Relaxed point defects in Fe2CoGa (F-43m)

Each is one defect in a periodic cell, named by the atoms that it adds and removes. Nearby atoms may have rearranged, and its site needn't be the most stable one. Unless it was free, the lattice is the bulk crystal's, which may come from another functional.

Cu in place of one Fe atom (Co16CuFe31Ga16, net moment 102.2 μB), relaxed in r2SCAN:
64
Lattice="-5.7281 5.7281 -5.7281 5.7281 5.7281 -5.7281 5.7281 -5.7281 -5.7281" pbc="T T T"
Ga 4.297 4.297 -12.884
Fe 2.86 2.86 -11.461
Co 5.728 2.864 -11.456
Co 2.864 5.728 -11.456
Ga 4.301 1.431 -10.025
Fe 7.16 1.432 -10.024
Fe 1.458 1.458 -9.998
Ga 1.431 4.301 -10.025
Fe 4.296 4.296 -10.024
Fe 1.432 7.16 -10.024
Co 0 0 -8.586
Fe 2.86 -0.005 -8.596
Co 5.728 0 -8.592
Fe 8.596 0.005 -8.596
Fe -0.005 2.86 -8.596
Co 2.864 2.864 -8.593
Fe 5.723 2.868 -8.588
Co 0 5.728 -8.592
Fe 2.868 5.723 -8.588
Fe 0.005 8.596 -8.596
Fe 1.432 -1.432 -7.16
Ga 4.297 -1.427 -7.16
Fe 7.16 -1.432 -7.16
Fe -1.432 1.432 -7.16
Ga 1.431 1.431 -7.155
Fe 4.296 1.432 -7.16
Ga 7.16 1.427 -7.16
Ga -1.427 4.297 -7.16
Fe 1.432 4.296 -7.16
Ga 4.302 4.302 -7.154
Fe -1.432 7.16 -7.16
Ga 1.427 7.16 -7.16
Fe 2.868 -2.868 -5.723
Co 5.728 -2.858 -5.728
Fe 0 0 -5.728
Co 2.864 0 -5.728
Fe 5.728 0 -5.728
Fe -2.868 2.868 -5.723
Co 0 2.864 -5.728
Fe 2.868 2.868 -5.733
Co 5.728 2.858 -5.728
Co -2.858 5.728 -5.728
Fe 0 5.728 -5.728
Co 2.858 5.728 -5.728
Ga 4.302 -4.302 -4.302
Ga 1.431 -1.431 -4.301
Fe 4.296 -1.432 -4.296
Ga -1.431 1.431 -4.301
Fe 1.432 1.432 -4.296
Ga 4.297 1.427 -4.297
Ga -4.302 4.302 -4.302
Fe -1.432 4.296 -4.296
Ga 1.427 4.297 -4.297
Fe 4.27 4.27 -4.27
Co 2.864 -2.864 -2.864
Co 0 0 -2.871
Fe 2.86 0.005 -2.86
Co -2.864 2.864 -2.864
Fe 0.005 2.86 -2.86
Co 2.865 2.865 -2.865
Fe 1.458 -1.458 -1.458
Fe -1.458 1.458 -1.458
Ga 1.426 1.426 -1.426
Cu 0 0 0

Cu in place of one Co atom (Co15CuFe32Ga16, net moment 102.6 μB), relaxed in r2SCAN:
64
Lattice="-5.7281 5.7281 -5.7281 5.7281 5.7281 -5.7281 5.7281 -5.7281 -5.7281" pbc="T T T"
Co 2.868 2.866 -14.319
Fe 5.732 2.866 -14.319
Fe 2.868 5.73 -14.319
Co 5.722 5.72 -14.308
Ga 1.446 1.444 -12.879
Fe 4.295 1.439 -12.887
Fe 1.441 4.294 -12.887
Ga 4.29 4.289 -12.879
Fe 0.005 0.003 -11.454
Fe 5.733 0.001 -11.456
Co 5.743 2.854 -11.465
Fe 0.003 5.731 -11.455
Co 2.856 5.741 -11.465
Co 8.608 0.013 -11.444
Fe 2.868 2.866 -11.44
Co 0.014 8.606 -11.444
Fe 1.397 1.395 -10.062
Fe 4.339 4.337 -10.062
Ga 1.446 -1.422 -10.013
Fe 4.295 -1.43 -10.018
Ga -1.42 1.444 -10.013
Ga 4.309 1.424 -10.033
Fe 7.165 1.439 -10.018
Fe -1.429 4.293 -10.018
Ga 1.427 4.307 -10.032
Ga 7.156 4.289 -10.013
Fe 1.441 7.163 -10.018
Ga 4.291 7.154 -10.013
Fe -1.433 10.021 -10.022
Co 2.868 -2.862 -8.591
Fe 5.732 -2.861 -8.591
Fe 2.868 0.017 -8.591
Co 5.742 -0.008 -8.603
Co -2.86 2.866 -8.591
Fe 0.019 2.866 -8.591
Cu 2.869 2.866 -8.591
Fe 5.717 2.866 -8.591
Fe -2.86 5.73 -8.591
Co -0.006 5.741 -8.603
Fe 2.868 5.716 -8.591
Fe 1.441 -1.43 -7.164
Ga 4.29 -1.421 -7.168
Fe -1.429 1.439 -7.164
Ga 1.427 1.425 -7.15
Ga 7.156 1.444 -7.168
Ga -1.419 4.288 -7.169
Ga 1.446 7.154 -7.168
Fe 4.339 1.395 -7.119
Fe 1.397 4.337 -7.12
Ga 4.309 4.308 -7.149
Fe 2.868 -2.861 -5.727
Co 5.721 -2.851 -5.737
Fe 0.004 0.002 -5.727
Co 2.856 -0.008 -5.716
Fe -2.86 2.866 -5.727
Co -0.006 2.854 -5.716
Fe 2.868 2.866 -5.741
Co -2.849 5.719 -5.738
Fe 1.441 1.439 -4.294
Ga 4.291 1.444 -4.303
Ga 1.446 4.289 -4.303
Co 0.014 0.012 -2.851
Fe 1.436 -1.435 -1.436
Fe -1.433 1.435 -1.436

Cu in place of one Ga atom (Co16CuFe32Ga15, net moment 104.6 μB), relaxed in r2SCAN:
64
Lattice="-5.7281 5.7281 -5.7281 5.7281 5.7281 -5.7281 5.7281 -5.7281 -5.7281" pbc="T T T"
Co 2.864 2.864 -14.317
Ga 1.432 1.432 -12.879
Ga 4.296 4.296 -12.888
Co 5.728 2.864 -11.46
Fe 8.593 2.857 -11.457
Co 2.864 5.728 -11.46
Fe 2.857 8.593 -11.457
Co 8.585 0.008 -11.449
Fe 2.864 2.864 -11.449
Co 0.008 8.585 -11.449
Ga 1.432 -1.422 -10.024
Ga -1.422 1.432 -10.024
Fe 1.425 1.425 -10.031
Ga 4.306 1.432 -10.024
Fe 7.153 1.439 -10.017
Ga 1.432 4.306 -10.024
Fe 4.296 4.296 -10.021
Ga 7.16 4.286 -10.024
Fe 1.439 7.153 -10.017
Ga 4.286 7.16 -10.024
Co 2.864 -2.861 -8.592
Co 0 0 -8.589
Fe 2.864 0.007 -8.592
Co 5.728 -0.003 -8.592
Fe 8.593 0 -8.599
Co -2.861 2.864 -8.592
Fe 0.007 2.864 -8.592
Co 2.856 2.856 -8.6
Fe 5.693 2.9 -8.557
Co -0.003 5.728 -8.592
Fe 2.9 5.693 -8.557
Fe 0 8.593 -8.599
Fe 1.432 -1.432 -7.16
Ga 4.296 -1.432 -7.16
Fe 7.16 -1.432 -7.16
Fe -1.432 1.432 -7.16
Ga 1.432 1.432 -7.15
Fe 4.296 1.435 -7.16
Ga 7.16 1.432 -7.17
Ga -1.432 4.296 -7.16
Fe 1.435 4.296 -7.16
Cu 4.296 4.296 -7.16
Fe 7.157 4.296 -7.16
Fe -1.432 7.16 -7.16
Ga 1.432 7.16 -7.17
Fe 4.296 7.157 -7.16
Fe 2.9 2.9 -5.764
Fe 5.693 5.693 -5.764
Co 5.728 -2.861 -5.728
Fe 0 0 -5.721
Co 2.864 -0.003 -5.728
Fe 5.728 0.007 -5.729
Co -0.003 2.864 -5.728
Co -2.861 5.728 -5.728
Fe 0.007 5.728 -5.729
Fe 4.296 -1.432 -4.296
Fe 1.439 1.439 -4.303
Ga 4.286 1.432 -4.296
Fe -1.432 4.296 -4.296
Ga 1.432 4.286 -4.296
Fe 4.296 4.296 -4.299
Co 0.008 0.008 -2.872
Fe 2.857 0 -2.864
Fe 0 2.857 -2.864

Ag in place of one Fe atom (AgCo16Fe31Ga16, net moment 101.7 μB), relaxed in r2SCAN:
64
Lattice="-5.7281 5.7281 -5.7281 5.7281 5.7281 -5.7281 5.7281 -5.7281 -5.7281" pbc="T T T"
Ga 4.299 4.299 -12.881
Fe 2.87 2.87 -11.456
Co 5.728 2.864 -11.456
Co 2.864 5.728 -11.456
Ga 4.303 1.429 -10.027
Fe 7.162 1.429 -10.027
Fe 1.494 1.494 -9.962
Ga 1.429 4.303 -10.027
Fe 4.299 4.299 -10.023
Fe 1.429 7.162 -10.027
Co 0 0 -8.583
Fe 2.87 0 -8.586
Co 5.728 0 -8.592
Fe 8.586 0 -8.586
Fe 0 2.87 -8.586
Co 2.858 2.858 -8.598
Fe 5.729 2.858 -8.598
Co 0 5.728 -8.592
Fe 2.858 5.729 -8.598
Fe 0 8.586 -8.586
Fe 1.429 -1.429 -7.162
Ga 4.299 -1.425 -7.157
Fe 7.157 -1.433 -7.157
Fe -1.429 1.429 -7.162
Ga 1.429 1.429 -7.153
Fe 4.299 1.433 -7.157
Ga 7.157 1.425 -7.157
Ga -1.425 4.299 -7.157
Fe 1.433 4.299 -7.157
Ga 4.255 4.255 -7.201
Fe -1.433 7.157 -7.157
Ga 1.425 7.157 -7.157
Fe 2.858 -2.858 -5.729
Co 5.728 -2.855 -5.728
Fe 0 0 -5.728
Co 2.864 0 -5.728
Fe 5.728 0 -5.728
Fe -2.858 2.858 -5.729
Co 0 2.864 -5.728
Fe 2.858 2.858 -5.728
Co 5.728 2.855 -5.728
Co -2.855 5.728 -5.728
Fe 0 5.728 -5.728
Co 2.855 5.728 -5.728
Ga 4.255 -4.255 -4.255
Ga 1.429 -1.429 -4.303
Fe 4.299 -1.433 -4.299
Ga -1.429 1.429 -4.303
Fe 1.429 1.429 -4.295
Ga 4.299 1.425 -4.299
Ga -4.255 4.255 -4.255
Fe -1.433 4.299 -4.299
Ga 1.425 4.299 -4.299
Fe 4.234 4.234 -4.234
Co 2.858 -2.858 -2.858
Co 0 0 -2.873
Fe 2.87 0 -2.87
Co -2.858 2.858 -2.858
Fe 0 2.87 -2.87
Co 2.87 2.87 -2.87
Fe 1.494 -1.494 -1.494
Fe -1.494 1.494 -1.494
Ga 1.473 1.473 -1.473
Ag 0 0 0

Ag in place of one Co atom (AgCo15Fe32Ga16, net moment 102.3 μB), relaxed in r2SCAN:
64
Lattice="-5.7281 5.7281 -5.7281 5.7281 5.7281 -5.7281 5.7281 -5.7281 -5.7281" pbc="T T T"
Co 2.868 2.866 -14.319
Fe 5.732 2.866 -14.319
Fe 2.868 5.73 -14.319
Co 5.715 5.714 -14.313
Ga 1.445 1.444 -12.882
Fe 4.295 1.44 -12.887
Fe 1.441 4.293 -12.887
Ga 4.291 4.289 -12.881
Co 5.749 2.86 -11.471
Co 2.861 5.747 -11.471
Fe 0.011 0.009 -11.448
Co 8.602 0.019 -11.438
Fe 2.868 2.866 -11.447
Fe 5.727 5.725 -11.449
Co 0.021 8.601 -11.438
Fe 1.368 1.367 -10.09
Ga 4.351 1.382 -10.075
Ga 1.384 4.349 -10.074
Fe 4.368 4.366 -10.091
Ga 1.445 -1.425 -10.013
Fe 4.295 -1.43 -10.017
Ga -1.423 1.443 -10.014
Fe 7.165 1.439 -10.018
Fe -1.428 4.293 -10.017
Ga 7.159 4.289 -10.014
Fe 1.441 7.163 -10.018
Ga 4.291 7.157 -10.014
Co 2.868 -2.862 -8.591
Fe 5.732 -2.862 -8.591
Fe 2.868 0.01 -8.591
Co 5.749 -0.014 -8.597
Co -2.86 2.866 -8.591
Fe 0.011 2.866 -8.591
Ag 2.869 2.867 -8.591
Fe 5.723 2.866 -8.591
Fe -2.86 5.73 -8.591
Co -0.013 5.747 -8.597
Fe 2.868 5.722 -8.591
Fe 1.441 -1.43 -7.164
Ga 4.291 -1.424 -7.168
Fe -1.428 1.44 -7.164
Ga 7.159 1.444 -7.168
Ga -1.423 4.289 -7.168
Ga 1.445 7.157 -7.168
Ga 1.384 1.383 -7.108
Fe 4.368 1.366 -7.091
Fe 1.368 4.366 -7.091
Ga 4.352 4.351 -7.106
Fe 2.868 -2.862 -5.727
Co 5.715 -2.856 -5.744
Co 2.861 -0.014 -5.71
Fe 5.727 0.008 -5.733
Fe -2.86 2.866 -5.727
Co -0.013 2.86 -5.71
Fe 2.868 2.866 -5.735
Co -2.855 5.714 -5.744
Fe 0.01 5.724 -5.733
Fe 1.441 1.439 -4.294
Ga 4.291 1.443 -4.3
Ga 1.445 4.289 -4.3
Fe 4.295 4.293 -4.295
Co 0.02 0.019 -2.856
Fe 1.436 -1.435 -1.436
Fe -1.434 1.434 -1.436

Ag in place of one Ga atom (AgCo16Fe32Ga15, net moment 104 μB), relaxed in r2SCAN:
64
Lattice="-5.7281 5.7281 -5.7281 5.7281 5.7281 -5.7281 5.7281 -5.7281 -5.7281" pbc="T T T"
Co 2.865 2.865 -14.315
Ga 1.441 1.441 -12.875
Ga 4.296 4.296 -12.888
Co 5.728 2.865 -11.462
Fe 8.596 2.853 -11.46
Co 2.865 5.728 -11.462
Fe 2.853 8.596 -11.46
Fe 0.011 0.011 -11.445
Co 8.542 0.051 -11.406
Fe 2.868 2.868 -11.445
Fe 5.724 5.724 -11.445
Co 0.051 8.542 -11.406
Ga 1.441 -1.419 -10.015
Ga -1.419 1.441 -10.015
Fe 1.427 1.427 -10.029
Ga 4.309 1.423 -10.033
Fe 7.155 1.437 -10.019
Ga 1.423 4.309 -10.033
Fe 4.296 4.296 -10.023
Ga 7.169 4.283 -10.033
Fe 1.437 7.155 -10.019
Ga 4.283 7.169 -10.033
Co 2.865 -2.859 -8.592
Co -0.001 -0.001 -8.587
Fe 2.868 0.011 -8.588
Co 5.728 -0.005 -8.592
Fe 8.596 -0.004 -8.603
Co 2.813 2.813 -8.643
Co -2.859 2.865 -8.592
Fe 0.011 2.868 -8.588
Fe 5.74 2.853 -8.604
Co -0.005 5.728 -8.592
Fe 2.853 5.74 -8.604
Fe -0.004 8.596 -8.603
Fe 1.432 -1.432 -7.16
Ga 4.296 -1.432 -7.16
Fe 7.16 -1.432 -7.16
Fe -1.432 1.432 -7.16
Fe 4.296 1.434 -7.16
Ga 7.169 1.423 -7.173
Ga -1.432 4.296 -7.16
Fe 1.434 4.296 -7.16
Ag 4.296 4.296 -7.16
Fe 7.158 4.296 -7.16
Fe -1.432 7.16 -7.16
Ga 1.423 7.169 -7.173
Fe 4.296 7.158 -7.16
Ga 1.423 1.423 -7.147
Co 5.728 -2.859 -5.729
Co 2.865 -0.005 -5.729
Fe 5.724 0.011 -5.732
Co -0.005 2.865 -5.729
Fe 2.853 2.853 -5.717
Co -2.859 5.728 -5.729
Fe 0.011 5.724 -5.732
Fe 4.296 -1.432 -4.296
Fe 1.437 1.437 -4.301
Ga 4.283 1.423 -4.287
Fe -1.432 4.296 -4.296
Ga 1.423 4.283 -4.287
Fe 4.296 4.296 -4.298
Fe 2.853 -0.004 -2.86
Co 0.051 0.051 -2.915
Fe -0.004 2.853 -2.86

Mn in place of one Fe atom (Co16Fe31Ga16Mn, net moment 104.8 μB), relaxed in r2SCAN:
64
Lattice="-5.7281 5.7281 -5.7281 5.7281 5.7281 -5.7281 5.7281 -5.7281 -5.7281" pbc="T T T"
Ga 4.3 4.3 -12.888
Fe 2.871 2.871 -11.459
Co 5.728 2.864 -11.456
Co 2.864 5.728 -11.456
Ga 4.296 1.428 -10.028
Fe 7.161 1.429 -10.028
Fe 1.47 1.47 -9.986
Ga 1.428 4.296 -10.028
Fe 4.3 4.3 -10.023
Fe 1.429 7.161 -10.028
Co 0 0 -8.611
Fe 2.871 -0.003 -8.586
Co 5.728 0 -8.592
Fe 8.586 0.003 -8.586
Fe -0.003 2.871 -8.586
Co 2.862 2.862 -8.594
Fe 5.725 2.858 -8.599
Co 0 5.728 -8.592
Fe 2.858 5.725 -8.599
Fe 0.003 8.586 -8.586
Fe 1.429 -1.429 -7.161
Ga 4.3 -1.432 -7.156
Fe 7.157 -1.433 -7.157
Fe -1.429 1.429 -7.161
Ga 1.428 1.428 -7.16
Fe 4.3 1.433 -7.157
Ga 7.156 1.432 -7.156
Ga -1.432 4.3 -7.156
Fe 1.433 4.3 -7.157
Ga 4.277 4.277 -7.179
Fe -1.433 7.157 -7.157
Ga 1.432 7.156 -7.156
Fe 2.858 -2.858 -5.725
Co 5.728 -2.883 -5.728
Fe 0 0 -5.728
Co 2.864 0 -5.728
Fe 5.728 0 -5.728
Fe -2.858 2.858 -5.725
Co 0 2.864 -5.728
Fe 2.858 2.858 -5.731
Co 5.728 2.883 -5.728
Co -2.883 5.728 -5.728
Fe 0 5.728 -5.728
Co 2.883 5.728 -5.728
Ga 4.277 -4.277 -4.277
Ga 1.428 -1.428 -4.296
Fe 4.3 -1.433 -4.3
Ga -1.428 1.428 -4.296
Fe 1.429 1.429 -4.295
Ga 4.3 1.432 -4.3
Ga -4.277 4.277 -4.277
Fe -1.433 4.3 -4.3
Ga 1.432 4.3 -4.3
Fe 4.258 4.258 -4.258
Co 2.862 -2.862 -2.862
Fe 2.871 0.003 -2.871
Co -2.862 2.862 -2.862
Fe 0.003 2.871 -2.871
Co 2.866 2.866 -2.866
Co 0 0 -2.845
Fe 1.47 -1.47 -1.47
Fe -1.47 1.47 -1.47
Ga 1.451 1.451 -1.451
Mn 0 0 0

Mn in place of one Co atom (Co15Fe32Ga16Mn, net moment 105.4 μB), relaxed in r2SCAN:
64
Lattice="-5.7281 5.7281 -5.7281 5.7281 5.7281 -5.7281 5.7281 -5.7281 -5.7281" pbc="T T T"
Co 2.868 2.867 -14.319
Fe 5.732 2.867 -14.318
Fe 2.868 5.73 -14.319
Co 5.712 5.711 -14.312
Ga 1.45 1.448 -12.875
Fe 4.3 1.434 -12.883
Fe 1.436 4.299 -12.883
Ga 4.286 4.285 -12.874
Co 5.752 2.859 -11.474
Co 2.86 5.75 -11.474
Fe 0.012 0.011 -11.446
Co 8.604 0.021 -11.436
Fe 2.868 2.866 -11.417
Fe 5.724 5.722 -11.447
Co 0.023 8.602 -11.436
Fe 1.407 1.405 -10.052
Ga 4.335 1.399 -10.058
Ga 1.401 4.332 -10.058
Fe 4.329 4.327 -10.052
Ga 1.45 -1.418 -10.009
Fe 4.3 -1.426 -10.023
Ga -1.417 1.448 -10.009
Fe 7.161 1.433 -10.024
Fe -1.425 4.298 -10.023
Ga 7.152 4.285 -10.01
Fe 1.435 7.159 -10.023
Ga 4.287 7.151 -10.009
Fe -1.428 10.027 -10.026
Co 2.868 -2.862 -8.591
Fe 5.732 -2.861 -8.591
Fe 2.868 0.04 -8.591
Co 5.752 -0.017 -8.598
Co -2.861 2.866 -8.591
Fe 0.041 2.866 -8.591
Mn 2.869 2.866 -8.591
Fe 5.695 2.866 -8.591
Fe -2.86 5.73 -8.591
Co -0.015 5.75 -8.598
Fe 2.868 5.693 -8.591
Fe 1.436 -1.426 -7.158
Ga 4.286 -1.417 -7.172
Fe -1.424 1.434 -7.159
Ga 7.152 1.447 -7.172
Fe -4.296 4.299 -7.158
Ga -1.416 4.284 -7.173
Ga 1.45 7.15 -7.172
Ga 1.401 1.4 -7.125
Fe 4.329 1.405 -7.13
Fe 1.407 4.327 -7.13
Ga 4.335 4.333 -7.124
Fe 2.868 2.866 -5.764
Fe 2.868 -2.862 -5.727
Co 5.712 -2.855 -5.746
Co 2.86 -0.017 -5.707
Fe 5.723 0.01 -5.735
Fe -2.86 2.866 -5.727
Co -0.015 2.859 -5.707
Co -2.854 5.711 -5.747
Fe 0.012 5.721 -5.736
Fe 1.435 1.434 -4.298
Ga 4.287 1.448 -4.306
Ga 1.45 4.285 -4.307
Co 0.023 0.022 -2.855
Fe -1.428 1.431 -1.43

Mn in place of one Ga atom (Co16Fe32Ga15Mn, net moment 107 μB), relaxed in r2SCAN:
64
Lattice="-5.7281 5.7281 -5.7281 5.7281 5.7281 -5.7281 5.7281 -5.7281 -5.7281" pbc="T T T"
Fe 4.3 4.299 -15.744
Co 2.87 2.868 -14.323
Fe 5.733 2.864 -14.311
Fe 2.866 5.732 -14.312
Fe 4.3 1.434 -12.887
Ga 7.162 1.436 -12.879
Fe 1.437 4.298 -12.887
Ga 4.299 4.298 -12.886
Ga 1.438 7.16 -12.879
Fe 0.005 0.002 -11.456
Co 2.864 0.001 -11.456
Fe 5.724 0.004 -11.453
Co 0.002 2.863 -11.457
Fe 2.866 2.864 -11.462
Co 5.73 2.868 -11.452
Fe 0.006 5.722 -11.452
Co 2.869 5.729 -11.451
Fe 4.3 -1.43 -10.023
Ga 7.162 -1.422 -10.021
Fe 1.438 1.437 -10.02
Ga 4.292 1.433 -10.024
Fe 7.166 1.432 -10.025
Fe -1.428 4.298 -10.023
Ga 1.435 4.29 -10.024
Fe 4.3 4.299 -10.03
Ga -1.42 7.16 -10.021
Fe 1.434 7.164 -10.024
Co 2.87 -2.866 -8.589
Fe 5.733 -2.854 -8.593
Co 0.002 0 -8.594
Fe 2.866 -0.005 -8.593
Co 5.73 0.005 -8.589
Co -2.863 2.868 -8.59
Fe -0.005 2.864 -8.593
Co 2.887 2.885 -8.572
Fe 5.731 2.868 -8.59
Fe -2.853 5.732 -8.593
Co 0.007 5.728 -8.589
Fe 2.87 5.729 -8.589
Co 5.715 5.713 -8.574
Fe 4.3 -4.287 -7.159
Fe 1.437 -1.43 -7.159
Ga 4.299 -1.429 -7.158
Fe -1.428 1.434 -7.159
Ga 1.435 1.433 -7.167
Fe 4.3 1.427 -7.159
Fe -4.285 4.298 -7.159
Ga -1.429 4.298 -7.159
Fe 1.429 4.298 -7.159
Mn 4.301 4.299 -7.158
Fe 2.866 -2.855 -5.725
Fe 0.006 0.005 -5.735
Co 2.869 0.006 -5.728
Fe -2.853 2.864 -5.725
Co 0.007 2.868 -5.729
Fe 2.87 2.868 -5.728
Co 5.715 2.883 -5.744
Co 2.885 5.713 -5.744
Ga 4.292 -4.293 -4.294
Ga 1.438 -1.422 -4.297
Ga -1.42 1.436 -4.297
Fe 1.434 1.433 -4.293
Ga -4.291 4.29 -4.293
Ga 1.438 1.437 -1.44

Sn in place of one Fe atom (Co16Fe31Ga16Sn, net moment 100.5 μB), relaxed in r2SCAN:
64
Lattice="-5.7281 5.7281 -5.7281 5.7281 5.7281 -5.7281 5.7281 -5.7281 -5.7281" pbc="T T T"
Fe 4.237 4.236 -15.689
Co 2.898 2.897 -14.35
Fe 5.727 2.851 -14.304
Fe 2.853 5.725 -14.305
Ga 1.544 1.542 -12.994
Fe 4.3 1.429 -12.882
Ga 7.156 1.424 -12.877
Fe 1.431 4.298 -12.882
Ga 4.31 4.308 -12.881
Ga 1.426 7.155 -12.877
Sn 0.005 0.003 -11.455
Co 2.847 0.002 -11.455
Fe 5.73 0.002 -11.455
Co 8.617 0.002 -11.455
Co 0.004 2.845 -11.455
Co 5.732 2.866 -11.455
Fe 0.004 5.73 -11.455
Co 2.868 5.73 -11.455
Co 0.004 8.616 -11.455
Fe 2.884 2.882 -11.449
Fe 4.299 -1.425 -10.028
Ga 7.157 -1.42 -10.033
Ga 4.307 1.425 -10.032
Fe 7.163 1.429 -10.028
Fe 1.5 1.498 -9.959
Fe -1.423 4.298 -10.028
Ga 1.427 4.305 -10.032
Fe 4.306 4.304 -10.022
Ga -1.418 7.156 -10.033
Fe 1.431 7.162 -10.028
Ga 1.544 -1.537 -9.916
Ga -1.535 1.541 -9.916
Co 2.898 -2.893 -8.56
Fe 5.727 -2.847 -8.606
Co 0.004 0.002 -8.613
Fe 2.884 0.008 -8.575
Co 5.732 0.002 -8.591
Co 2.839 2.837 -8.62
Co -2.891 2.896 -8.561
Fe 0.01 2.881 -8.576
Fe 5.738 2.852 -8.605
Fe -2.845 5.725 -8.606
Co 0.003 5.73 -8.591
Fe 2.853 5.736 -8.605
Ga 4.194 4.192 -7.265
Fe 4.237 -4.231 -7.222
Fe 1.431 -1.425 -7.159
Fe -1.423 1.429 -7.159
Ga 1.426 1.425 -7.152
Fe 4.306 1.434 -7.153
Fe -4.229 4.235 -7.222
Fe 1.435 4.304 -7.153
Ga 4.309 -1.424 -7.149
Ga -1.422 4.307 -7.15
Fe 2.852 -2.847 -5.732
Fe 0.004 0.002 -5.727
Co 2.868 0.002 -5.727
Fe -2.845 2.851 -5.732
Co 0.003 2.866 -5.727
Fe 2.853 2.852 -5.721
Ga 1.426 -1.42 -4.302
Ga -1.418 1.424 -4.301
Fe 1.431 1.429 -4.295
Co 0.004 0.003 -2.841

Sn in place of one Co atom (Co15Fe32Ga16Sn, net moment 101.5 μB), relaxed in r2SCAN:
64
Lattice="-5.7281 5.7281 -5.7281 5.7281 5.7281 -5.7281 5.7281 -5.7281 -5.7281" pbc="T T T"
Co 2.868 2.866 -14.319
Fe 5.732 2.866 -14.319
Fe 2.868 5.73 -14.319
Co 5.703 5.701 -14.315
Fe 4.292 1.442 -12.885
Ga 1.457 1.455 -12.878
Fe 1.444 4.29 -12.884
Ga 4.28 4.278 -12.878
Co 5.761 2.862 -11.484
Co 2.864 5.759 -11.484
Fe 0.042 0.041 -11.416
Co 8.6 0.031 -11.426
Fe 2.868 2.866 -11.41
Fe 5.695 5.693 -11.418
Co 0.033 8.599 -11.426
Ga 4.421 1.314 -10.143
Fe 1.376 1.374 -10.083
Ga 1.315 4.419 -10.143
Fe 4.362 4.359 -10.084
Ga 1.457 -1.421 -10.002
Fe 4.292 -1.427 -10.015
Fe 7.162 1.441 -10.016
Ga -1.42 1.455 -10.002
Fe -1.426 4.291 -10.015
Ga 7.155 4.278 -10.003
Fe 1.443 7.16 -10.015
Ga 4.28 7.153 -10.003
Co 2.868 -2.862 -8.591
Fe 5.732 -2.862 -8.591
Fe 2.868 0.047 -8.591
Co 5.761 -0.027 -8.595
Co -2.861 2.866 -8.591
Fe 0.048 2.866 -8.591
Sn 2.869 2.867 -8.59
Fe 5.688 2.866 -8.591
Fe -2.86 5.731 -8.591
Fe 2.868 5.686 -8.591
Co -0.025 5.759 -8.595
Fe 1.444 -1.427 -7.167
Ga 4.28 -1.421 -7.179
Fe -1.426 1.442 -7.166
Ga 7.155 1.454 -7.179
Ga -1.42 4.278 -7.179
Fe 7.162 4.291 -7.166
Ga 1.456 7.153 -7.179
Fe 4.292 7.16 -7.166
Fe 4.361 1.373 -7.098
Fe 1.375 4.359 -7.098
Ga 1.315 1.314 -7.039
Ga 4.422 4.419 -7.038
Co 5.703 -2.858 -5.756
Fe 5.694 0.039 -5.764
Fe 2.868 2.866 -5.771
Co -2.856 5.702 -5.755
Fe 0.041 5.692 -5.765
Fe 2.868 -2.862 -5.727
Co 2.864 -0.027 -5.698
Fe -2.86 2.866 -5.727
Co -0.025 2.862 -5.698
Fe 1.443 1.442 -4.297
Ga 4.28 1.454 -4.304
Ga 1.456 4.278 -4.304
Fe 4.292 4.29 -4.297
Co 0.033 0.031 -2.858

Sn in place of one Ga atom (Co16Fe32Ga15Sn, net moment 103.5 μB), relaxed in r2SCAN:
64
Lattice="-5.7281 5.7281 -5.7281 5.7281 5.7281 -5.7281 5.7281 -5.7281 -5.7281" pbc="T T T"
Fe 4.301 4.299 -15.732
Co 2.867 2.866 -14.317
Fe 5.731 2.867 -14.315
Fe 2.868 5.729 -14.317
Ga 1.444 1.443 -12.887
Fe 4.299 1.435 -12.887
Ga 7.156 1.44 -12.886
Fe 1.437 4.298 -12.887
Ga 4.298 4.297 -12.888
Ga 1.442 7.154 -12.886
Co 2.872 0.004 -11.453
Co 0.005 2.871 -11.454
Fe 2.869 2.867 -11.457
Co 5.732 2.866 -11.459
Fe 0.003 5.725 -11.456
Co 2.867 5.73 -11.458
Fe 0.049 0.047 -11.41
Co 8.558 0.04 -11.417
Co 0.044 8.556 -11.416
Ga 1.443 -1.43 -10.014
Fe 4.299 -1.43 -10.022
Ga 7.156 -1.429 -10.017
Ga -1.428 1.441 -10.015
Fe 1.438 1.437 -10.02
Ga 4.3 1.428 -10.029
Fe 7.164 1.432 -10.025
Fe -1.429 4.298 -10.022
Ga 1.43 4.298 -10.028
Fe 4.301 4.299 -10.042
Ga -1.427 7.155 -10.017
Fe 1.434 7.162 -10.024
Co 2.867 -2.86 -8.591
Fe 5.732 -2.858 -8.59
Co 0.005 0.003 -8.586
Fe 2.869 0 -8.589
Co 5.732 -0.003 -8.591
Co 2.832 2.83 -8.627
Fe 5.777 2.823 -8.634
Co -2.859 2.865 -8.592
Fe 0 2.868 -8.589
Fe -2.858 5.73 -8.591
Co -0.002 5.73 -8.591
Fe 2.826 5.774 -8.633
Fe 4.301 -4.275 -7.159
Fe 1.437 -1.43 -7.159
Ga 4.298 -1.431 -7.159
Fe -1.429 1.435 -7.159
Ga 1.43 1.429 -7.159
Fe 4.301 1.416 -7.159
Fe -4.273 4.299 -7.159
Ga -1.43 4.297 -7.159
Fe 1.417 4.299 -7.159
Sn 4.303 4.3 -7.158
Fe 2.868 -2.86 -5.727
Fe 0.003 0.001 -5.732
Co 2.868 -0.001 -5.727
Fe 2.826 2.824 -5.684
Fe -2.858 2.866 -5.727
Co -0.001 2.866 -5.727
Fe -0.002 5.729 -5.728
Ga 1.443 -1.429 -4.304
Ga -1.427 1.441 -4.303
Fe 1.434 1.434 -4.295
Co 0.044 0.042 -2.902
